Relaxed structures: I4/mmm NbGa3(101) on P63/mmc NbSe2(0001)

7 cells of NbGa3(101) on 12 of NbSe2(0001), with [15-1] along [11-20]; the film is strained by +4.4% and −4.5% in the plane and −0.1% along its normal. The learned potential PET-MAD placed the film on the substrate, for up to three pairs of terminations. DFT then relaxed up to 6 Å on each side of the interface, with the rest of the substrate held and the rest of the film rigid, and the same atoms of each slab alone.

The interface (84 Ga, 52 Nb and 48 Se atoms), relaxed in r2SCAN+rVV10:
184
Lattice="-10.3998 0 0 3.4666 -12.0086 0 0 0 38.4" pbc="T T F"
Se -6.942 -10.007 7.074
Se -3.475 -10.007 7.074
Se -0.009 -10.007 7.074
Se -5.209 -7.005 7.074
Se -1.742 -7.005 7.074
Se 1.724 -7.005 7.074
Se -6.942 -4.003 7.074
Se -3.475 -4.003 7.074
Se -0.009 -4.003 7.074
Se -8.675 -1 7.074
Se -5.209 -1 7.074
Se -1.742 -1 7.074
Nb -3.472 -12.007 8.742
Nb -0.006 -12.007 8.742
Nb 3.461 -12.007 8.742
Nb -5.206 -9.005 8.742
Nb -1.739 -9.005 8.742
Nb 1.728 -9.005 8.742
Nb -6.939 -6.002 8.742
Nb -3.472 -6.002 8.742
Nb -0.006 -6.002 8.742
Nb -8.672 -3 8.742
Nb -5.206 -3 8.742
Nb -1.739 -3 8.742
Se -6.939 -10.002 10.391
Se -3.472 -10.002 10.391
Se -0.006 -10.002 10.391
Se -5.206 -7 10.391
Se -1.739 -7 10.391
Se 1.727 -7 10.391
Se -6.939 -3.998 10.391
Se -3.472 -3.998 10.391
Se -0.006 -3.998 10.391
Se -8.672 -0.996 10.391
Se -5.206 -0.996 10.391
Se -1.739 -0.996 10.391
Se -5.229 -11.05 13.322
Se -1.685 -10.959 13.307
Se 1.775 -10.99 13.345
Se -6.932 -8.035 13.325
Se -8.681 -5.028 13.334
Se -5.125 -5.017 13.314
Se -6.914 -2.039 13.332
Se -3.467 -7.958 13.378
Se -0.032 -7.925 13.388
Se -1.698 -4.946 13.407
Se -0.032 -1.989 13.386
Se -3.456 -1.942 13.378
Nb -3.437 -11.96 14.895
Nb -6.89 -5.977 14.907
Nb 0.053 -11.918 14.993
Nb -5.171 -9.076 14.964
Nb -1.747 -8.976 14.994
Nb 1.665 -9.007 14.961
Nb -3.419 -5.947 15.029
Nb -8.701 -3.06 14.958
Nb -5.122 -3.065 14.973
Nb -0.011 -0.005 15.032
Nb 0.016 -5.935 15.075
Nb -1.773 -2.943 15.05
Se -6.929 -2.016 16.439
Se -6.94 -8.008 16.454
Se -1.742 -10.986 16.598
Se -5.105 -11.091 16.699
Se -3.567 -7.983 16.702
Se -5.18 -5.07 16.727
Se -8.486 -4.995 16.724
Se -0.003 -2.087 16.738
Se -3.581 -1.859 16.746
Se 1.827 -10.876 16.762
Se -0.072 -8.009 16.752
Se -1.717 -4.885 16.754
Ga 0.023 -5.856 18.648
Ga -0.119 -11.031 18.66
Ga -3.268 -9.424 18.698
Ga -3.477 -4.079 18.748
Ga 0.072 -0.61 18.728
Ga -6.925 -7.502 18.767
Ga -6.866 -2.491 18.765
Nb -0.915 -3.31 19.322
Nb -4.486 -11.693 19.445
Nb 2.486 -10.191 19.429
Nb -0.842 -8.358 19.419
Nb -4.514 -6.534 19.366
Nb -7.949 -4.952 19.437
Nb -4.351 -1.541 19.456
Ga -5.464 -9.105 20.101
Ga -2.006 -5.688 20.22
Ga -8.94 -2.257 20.166
Ga -1.983 -0.557 20.237
Ga -1.979 -10.884 20.334
Ga 1.49 -7.427 20.282
Ga -5.48 -4.008 20.266
Ga -2.978 -8.097 21.027
Ga 0.522 -9.849 21.131
Ga 0.492 -4.677 21.135
Ga -2.884 -2.954 21.133
Ga -6.45 -1.244 21.085
Ga -6.412 -11.507 21.193
Ga -6.433 -6.384 21.158
Ga -3.984 -10.569 21.982
Ga -7.402 -8.9 21.983
Ga -0.518 -7.173 21.977
Ga -3.956 -5.46 21.985
Ga -7.449 -3.727 21.984
Ga -0.473 -2.034 21.982
Ga -3.957 -0.332 22.001
Nb -4.979 -2.78 22.848
Nb 1.954 -11.377 22.871
Nb -1.522 -9.632 22.854
Nb -4.979 -7.922 22.855
Nb -8.451 -6.22 22.866
Nb -1.514 -4.513 22.867
Nb -8.444 -1.073 22.862
Ga -5.996 -10.385 23.729
Ga 0.934 -8.684 23.7
Ga -2.534 -6.974 23.702
Ga -5.999 -5.248 23.713
Ga 0.934 -3.536 23.713
Ga -2.528 -1.831 23.717
Ga -6.004 -0.101 23.703
Ga -0.071 -11.164 24.581
Ga -3.538 -9.448 24.581
Ga -7.005 -7.733 24.581
Ga -0.071 -6.018 24.581
Ga -3.538 -4.302 24.581
Ga -7.005 -2.587 24.581
Ga -0.071 -0.871 24.581
Ga -4.527 -11.934 25.455
Ga 2.406 -10.219 25.455
Ga -1.061 -8.503 25.455
Ga -4.527 -6.787 25.455
Ga -7.994 -5.072 25.455
Ga -1.061 -3.356 25.455
Ga -4.527 -1.641 25.455
Nb -2.075 -10.98 26.32
Nb -5.542 -9.265 26.32
Nb 1.392 -7.549 26.32
Nb -2.075 -5.834 26.32
Nb -5.542 -4.118 26.32
Nb -9.008 -2.403 26.32
Nb -2.075 -0.687 26.32
Ga -6.561 -11.732 27.18
Ga 0.372 -10.017 27.18
Ga -3.094 -8.302 27.18
Ga -6.561 -6.586 27.18
Ga 0.372 -4.87 27.18
Ga -3.094 -3.155 27.18
Ga -6.561 -1.439 27.18
Ga -4.105 -10.798 28.076
Ga -7.572 -9.082 28.076
Ga -0.638 -7.367 28.076
Ga -4.105 -5.652 28.076
Ga -7.572 -3.936 28.076
Ga -0.639 -2.22 28.076
Ga -4.105 -0.505 28.076
Ga 1.825 -11.583 28.858
Ga -1.641 -9.868 28.858
Ga -5.108 -8.152 28.858
Ga 1.825 -6.437 28.858
Ga -1.641 -4.721 28.858
Ga -5.108 -3.006 28.858
Ga -8.575 -1.29 28.858
Nb -6.129 -10.602 29.791
Nb 0.804 -8.887 29.791
Nb -2.663 -7.171 29.791
Nb -6.129 -5.456 29.791
Nb 0.804 -3.74 29.791
Nb -2.663 -2.025 29.791
Nb -6.129 -0.309 29.791
Ga -0.306 -11.44 30.771
Ga -3.772 -9.724 30.771
Ga -7.239 -8.009 30.771
Ga -0.306 -6.293 30.771
Ga -3.772 -4.578 30.771
Ga -7.239 -2.862 30.771
Ga -0.306 -1.147 30.771
Ga 2.086 -10.831 31.387
Ga -1.381 -9.115 31.387
Ga -4.847 -7.4 31.387
Ga -8.314 -5.684 31.387
Ga -1.381 -3.969 31.387
Ga -4.847 -2.253 31.387
Ga -8.314 -0.538 31.387

The strained slab of I4/mmm NbGa3(101) alone (84 Ga and 28 Nb atoms), relaxed in r2SCAN+rVV10:
112
Lattice="-10.3998 0 0 3.4666 -12.0086 0 0 0 25.92" pbc="T T F"
Ga 0.039 -10.978 6.567
Ga -3.428 -9.261 6.568
Ga -6.895 -7.547 6.568
Ga 0.039 -5.831 6.568
Ga -3.429 -4.115 6.568
Ga -6.895 -2.401 6.568
Ga 0.039 -0.685 6.567
Nb -4.466 -11.833 7.452
Nb 2.467 -10.117 7.452
Nb -0.999 -8.401 7.452
Nb -4.466 -6.686 7.452
Nb -7.933 -4.97 7.452
Nb -1 -3.255 7.452
Nb -4.466 -1.539 7.452
Ga -2.019 -10.905 8.093
Ga -5.485 -9.19 8.094
Ga 1.448 -7.474 8.094
Ga -2.019 -5.759 8.093
Ga -5.485 -4.043 8.095
Ga -8.952 -2.328 8.095
Ga -2.019 -0.612 8.093
Ga -6.504 -11.662 9.078
Ga 0.429 -9.946 9.078
Ga -3.037 -8.23 9.079
Ga -6.504 -6.515 9.079
Ga 0.429 -4.799 9.078
Ga -3.037 -3.084 9.079
Ga -6.504 -1.368 9.079
Ga -3.978 -10.636 9.947
Ga -7.444 -8.92 9.947
Ga -0.511 -7.205 9.947
Ga -3.978 -5.489 9.947
Ga -7.445 -3.773 9.948
Ga -0.511 -2.058 9.947
Ga -3.978 -0.343 9.947
Nb 1.928 -11.362 10.869
Nb -1.538 -9.647 10.869
Nb -5.005 -7.931 10.868
Nb -8.472 -6.216 10.868
Nb -1.538 -4.5 10.869
Nb -5.005 -2.785 10.868
Nb -8.472 -1.069 10.868
Ga -6.012 -10.407 11.669
Ga 0.921 -8.692 11.669
Ga -2.545 -6.976 11.669
Ga -6.012 -5.261 11.669
Ga 0.921 -3.545 11.669
Ga -2.545 -1.829 11.669
Ga -6.012 -0.114 11.669
Ga -0.093 -11.171 12.571
Ga -3.559 -9.455 12.571
Ga -7.026 -7.74 12.571
Ga -0.093 -6.024 12.571
Ga -3.559 -4.309 12.571
Ga -7.026 -2.593 12.571
Ga -0.093 -0.877 12.571
Ga -4.548 -11.941 13.445
Ga 2.385 -10.225 13.445
Ga -1.082 -8.51 13.445
Ga -4.548 -6.794 13.445
Ga -8.015 -5.079 13.445
Ga -1.082 -3.363 13.445
Ga -4.549 -1.647 13.445
Nb -2.096 -10.987 14.309
Nb -5.563 -9.271 14.309
Nb 1.37 -7.556 14.309
Nb -2.096 -5.84 14.309
Nb -5.563 -4.125 14.309
Nb -9.029 -2.409 14.309
Nb -2.096 -0.694 14.309
Ga -6.582 -11.739 15.17
Ga 0.351 -10.024 15.17
Ga -3.115 -8.308 15.17
Ga -6.582 -6.593 15.17
Ga 0.351 -4.877 15.17
Ga -3.116 -3.162 15.17
Ga -6.582 -1.446 15.17
Ga -4.126 -10.805 16.065
Ga -7.593 -9.089 16.065
Ga -0.66 -7.374 16.065
Ga -4.126 -5.658 16.065
Ga -7.593 -3.943 16.065
Ga -0.66 -2.227 16.065
Ga -4.126 -0.512 16.065
Ga 1.804 -11.59 16.848
Ga -1.663 -9.874 16.848
Ga -5.129 -8.159 16.848
Ga 1.804 -6.443 16.848
Ga -1.663 -4.728 16.848
Ga -5.129 -3.012 16.848
Ga -8.596 -1.297 16.848
Nb -6.15 -10.609 17.781
Nb 0.783 -8.893 17.781
Nb -2.684 -7.178 17.781
Nb -6.15 -5.462 17.781
Nb 0.783 -3.747 17.781
Nb -2.684 -2.031 17.781
Nb -6.15 -0.316 17.781
Ga -0.327 -11.446 18.761
Ga -3.794 -9.731 18.761
Ga -7.26 -8.015 18.761
Ga -0.327 -6.3 18.761
Ga -3.794 -4.584 18.761
Ga -7.26 -2.869 18.761
Ga -0.327 -1.153 18.761
Ga 2.064 -10.837 19.377
Ga -1.402 -9.122 19.377
Ga -4.869 -7.406 19.377
Ga -8.335 -5.691 19.377
Ga -1.402 -3.975 19.377
Ga -4.869 -2.26 19.377
Ga -8.335 -0.544 19.377

The interface (84 Ga, 52 Nb and 48 Se atoms), relaxed in r2SCAN+rVV10:
184
Lattice="-10.3998 0 0 3.4666 -12.0086 0 0 0 38.4" pbc="T T F"
Se -6.942 -10.007 6.813
Se -3.475 -10.007 6.813
Se -0.009 -10.007 6.813
Se -5.209 -7.005 6.813
Se -1.742 -7.005 6.813
Se 1.724 -7.005 6.813
Se -6.942 -4.003 6.813
Se -3.475 -4.003 6.813
Se -0.009 -4.003 6.813
Se -8.675 -1 6.813
Se -5.209 -1 6.813
Se -1.742 -1 6.813
Nb -3.472 -12.007 8.481
Nb -0.006 -12.007 8.481
Nb 3.461 -12.007 8.481
Nb -5.206 -9.005 8.481
Nb -1.739 -9.005 8.481
Nb 1.728 -9.005 8.481
Nb -6.939 -6.002 8.481
Nb -3.472 -6.002 8.481
Nb -0.006 -6.002 8.481
Nb -8.672 -3 8.481
Nb -5.206 -3 8.481
Nb -1.739 -3 8.481
Se -6.939 -10.002 10.13
Se -3.472 -10.002 10.13
Se -0.006 -10.002 10.13
Se -5.206 -7 10.13
Se -1.739 -7 10.13
Se 1.727 -7 10.13
Se -6.939 -3.998 10.13
Se -3.472 -3.998 10.13
Se -0.006 -3.998 10.13
Se -8.672 -0.996 10.13
Se -5.206 -0.996 10.13
Se -1.739 -0.996 10.13
Se -5.125 -5.01 13.015
Se -5.117 -11.04 13.071
Se -1.717 -11.001 13.083
Se 1.816 -11.041 13.089
Se -6.876 -8.029 13.081
Se -3.456 -7.966 13.118
Se 0.033 -7.983 13.124
Se -8.634 -5.017 13.092
Se -1.688 -4.987 13.068
Se -6.9 -1.97 13.106
Se -3.417 -1.979 13.123
Se 0.032 -2 13.114
Nb -6.806 -12.001 14.748
Nb 0.029 -11.939 14.716
Nb -5.16 -9.085 14.729
Nb 1.799 -9.059 14.707
Nb -1.737 -9.009 14.714
Nb -6.826 -5.981 14.675
Nb -3.41 -5.904 14.749
Nb -5.18 -3.063 14.69
Nb -8.633 -3.012 14.719
Nb -3.427 -11.972 14.793
Nb -0.009 -5.93 14.757
Nb -1.678 -3.065 14.752
Se 0.034 -8.014 16.321
Se -8.552 -5.039 16.349
Se -3.478 -1.976 16.304
Se 1.847 -11.03 16.392
Se -1.613 -10.905 16.443
Se -6.896 -8 16.357
Se -3.506 -7.939 16.363
Se -5.16 -4.992 16.404
Se -6.912 -2.1 16.41
Se 0.062 -2.031 16.421
Se -5.174 -10.989 16.506
Se -1.665 -4.974 16.54
Ga -6.706 -0.079 17.989
Ga -0.638 -3.37 18.537
Ga -0.485 -8.389 18.649
Ga -7.678 -5.131 18.642
Ga 2.656 -10.537 18.682
Ga -3.898 -1.68 18.651
Ga -4.259 -7.587 18.751
Ga -6.849 -7.968 19.188
Ga -6.701 -2.87 19.527
Ga 0.224 -11.342 19.647
Ga -3.189 -4.63 19.571
Ga 0.16 -1.026 19.559
Ga -3.162 -9.791 19.654
Ga 0.222 -6.157 19.656
Nb -5.653 -10.672 20.405
Nb -5.602 -5.661 20.394
Nb -5.588 -0.477 20.391
Nb 1.34 -9.039 20.517
Nb -2.132 -7.319 20.497
Nb -9.122 -3.847 20.506
Nb -2.13 -2.199 20.525
Ga -8.127 -1.334 21.071
Ga -8.056 -6.568 21.218
Ga -4.637 -3.141 21.19
Ga 2.293 -11.679 21.344
Ga -1.163 -9.943 21.293
Ga -1.185 -4.79 21.303
Ga -4.622 -8.258 21.361
Ga -3.64 -11.003 22.126
Ga -7.02 -9.164 22.127
Ga -7.051 -4.071 22.12
Ga -0.109 -7.49 22.171
Ga -3.598 -5.773 22.155
Ga -0.107 -2.319 22.175
Ga -3.608 -0.662 22.167
Ga -6.082 -11.88 23.021
Ga -2.609 -8.478 23.046
Ga -6.093 -6.73 23.016
Ga 0.86 -5.036 23.032
Ga -2.639 -3.319 23.043
Ga -6.101 -1.618 22.99
Ga 0.855 -10.189 23.055
Nb -1.608 -11.164 23.889
Nb -5.056 -9.454 23.919
Nb 1.882 -7.743 23.918
Nb -1.594 -6.02 23.92
Nb -5.068 -4.308 23.907
Nb -8.519 -2.576 23.903
Nb -1.598 -0.871 23.925
Ga 2.885 -10.419 24.769
Ga -0.581 -8.703 24.769
Ga -4.048 -6.988 24.769
Ga -7.514 -5.272 24.769
Ga -0.581 -3.557 24.769
Ga -4.048 -1.841 24.769
Ga -7.514 -0.126 24.769
Ga 0.42 -11.354 25.63
Ga -3.047 -9.639 25.63
Ga -6.514 -7.923 25.63
Ga 0.42 -6.208 25.63
Ga -3.047 -4.492 25.63
Ga -6.514 -2.777 25.63
Ga -9.98 -1.062 25.63
Ga -5.524 -10.585 26.504
Ga 1.409 -8.869 26.504
Ga -2.058 -7.154 26.504
Ga -5.524 -5.438 26.504
Ga -8.991 -3.723 26.504
Ga -2.058 -2.007 26.504
Ga -5.524 -0.291 26.504
Nb 2.435 -11.56 27.327
Nb -1.032 -9.844 27.327
Nb -4.498 -8.129 27.327
Nb -7.965 -6.413 27.327
Nb -1.032 -4.698 27.327
Nb -4.498 -2.982 27.327
Nb -7.965 -1.267 27.327
Ga -3.467 -10.825 28.247
Ga -6.934 -9.11 28.247
Ga 0 -7.394 28.247
Ga -3.467 -5.679 28.247
Ga -6.934 -3.963 28.247
Ga 0 -2.248 28.247
Ga -3.467 -0.532 28.247
Ga -5.967 -11.814 29.075
Ga 0.966 -10.099 29.075
Ga -2.501 -8.383 29.075
Ga -5.967 -6.668 29.075
Ga 0.966 -4.952 29.075
Ga -2.501 -3.237 29.075
Ga -5.967 -1.521 29.075
Ga -1.492 -11.083 30.112
Ga -4.959 -9.368 30.112
Ga 1.974 -7.652 30.112
Ga -1.492 -5.937 30.112
Ga -4.959 -4.221 30.112
Ga -8.425 -2.506 30.112
Ga -1.492 -0.79 30.112
Nb -3.941 -12.006 30.742
Nb -7.408 -10.29 30.742
Nb -0.474 -8.575 30.742
Nb -3.941 -6.859 30.742
Nb -7.408 -5.144 30.742
Nb -0.474 -3.428 30.742
Nb -3.941 -1.712 30.742
Ga 0.577 -11.145 31.653
Ga -2.89 -9.429 31.653
Ga -6.356 -7.714 31.653
Ga 0.577 -5.998 31.653
Ga -2.89 -4.283 31.653
Ga -6.356 -2.567 31.653
Ga -9.823 -0.852 31.653

The strained slab of I4/mmm NbGa3(101) alone (84 Ga and 28 Nb atoms), relaxed in r2SCAN+rVV10:
112
Lattice="-10.3998 0 0 3.4666 -12.0086 0 0 0 25.92" pbc="T T F"
Ga 2.631 -11.149 6.513
Ga -0.84 -9.438 6.518
Ga -4.305 -7.716 6.512
Ga -7.768 -5.998 6.51
Ga -0.838 -4.29 6.517
Ga -4.307 -2.574 6.515
Ga -7.769 -0.85 6.506
Ga 0.285 -11.661 7.199
Ga -3.186 -9.944 7.2
Ga -6.65 -8.226 7.203
Ga 0.286 -6.513 7.2
Ga -3.184 -4.799 7.198
Ga -6.653 -3.08 7.202
Ga 0.285 -1.365 7.202
Nb -5.59 -10.67 8.158
Nb 1.343 -8.955 8.156
Nb -2.122 -7.239 8.155
Nb -5.588 -5.524 8.157
Nb -9.056 -3.809 8.157
Nb -2.123 -2.093 8.155
Nb -5.589 -0.377 8.156
Ga 2.375 -11.655 9.063
Ga -1.091 -9.94 9.066
Ga -4.557 -8.224 9.064
Ga -8.024 -6.508 9.062
Ga -1.092 -4.794 9.065
Ga -4.557 -3.078 9.064
Ga -8.024 -1.361 9.06
Ga -3.563 -10.886 9.87
Ga -7.031 -9.171 9.87
Ga -0.097 -7.455 9.869
Ga -3.562 -5.739 9.869
Ga -7.03 -4.024 9.87
Ga -0.097 -2.309 9.87
Ga -3.563 -0.593 9.869
Ga -6.026 -11.856 10.745
Ga 0.907 -10.14 10.745
Ga -2.56 -8.424 10.745
Ga -6.026 -6.709 10.745
Ga 0.908 -4.994 10.745
Ga -2.559 -3.278 10.745
Ga -6.026 -1.563 10.744
Nb -1.548 -11.11 11.617
Nb -5.015 -9.394 11.617
Nb 1.918 -7.678 11.617
Nb -1.548 -5.963 11.617
Nb -5.015 -4.248 11.617
Nb -8.481 -2.532 11.617
Nb -1.548 -0.817 11.617
Ga 2.939 -10.37 12.488
Ga -0.527 -8.655 12.488
Ga -3.994 -6.939 12.488
Ga -7.46 -5.224 12.488
Ga -0.527 -3.508 12.488
Ga -3.994 -1.793 12.488
Ga -7.46 -0.077 12.488
Ga 0.473 -11.306 13.35
Ga -2.993 -9.591 13.35
Ga -6.46 -7.875 13.35
Ga 0.473 -6.16 13.35
Ga -2.993 -4.444 13.35
Ga -6.46 -2.728 13.35
Ga -9.926 -1.013 13.35
Ga -5.471 -10.536 14.223
Ga 1.462 -8.82 14.223
Ga -2.004 -7.105 14.223
Ga -5.471 -5.389 14.223
Ga -8.937 -3.674 14.223
Ga -2.004 -1.958 14.223
Ga -5.471 -0.243 14.223
Nb 2.489 -11.511 15.046
Nb -0.978 -9.796 15.046
Nb -4.445 -8.08 15.046
Nb -7.911 -6.365 15.046
Nb -0.978 -4.649 15.046
Nb -4.445 -2.934 15.046
Nb -7.911 -1.218 15.046
Ga -3.413 -10.777 15.967
Ga -6.88 -9.061 15.967
Ga 0.053 -7.346 15.967
Ga -3.413 -5.63 15.967
Ga -6.88 -3.915 15.967
Ga 0.053 -2.199 15.967
Ga -3.413 -0.484 15.967
Ga -5.914 -11.766 16.794
Ga 1.02 -10.05 16.794
Ga -2.447 -8.335 16.794
Ga -5.914 -6.619 16.794
Ga 1.02 -4.904 16.794
Ga -2.447 -3.188 16.794
Ga -5.914 -1.473 16.794
Ga -1.439 -11.035 17.831
Ga -4.905 -9.319 17.831
Ga 2.028 -7.604 17.831
Ga -1.439 -5.888 17.831
Ga -4.905 -4.173 17.831
Ga -8.372 -2.457 17.831
Ga -1.439 -0.742 17.831
Nb -3.887 -11.957 18.462
Nb -7.354 -10.242 18.462
Nb -0.421 -8.526 18.462
Nb -3.887 -6.811 18.462
Nb -7.354 -5.095 18.462
Nb -0.421 -3.38 18.462
Nb -3.887 -1.664 18.462
Ga 0.63 -11.096 19.372
Ga -2.836 -9.381 19.372
Ga -6.303 -7.665 19.372
Ga 0.631 -5.95 19.372
Ga -2.836 -4.234 19.372
Ga -6.303 -2.519 19.372
Ga -9.769 -0.803 19.372
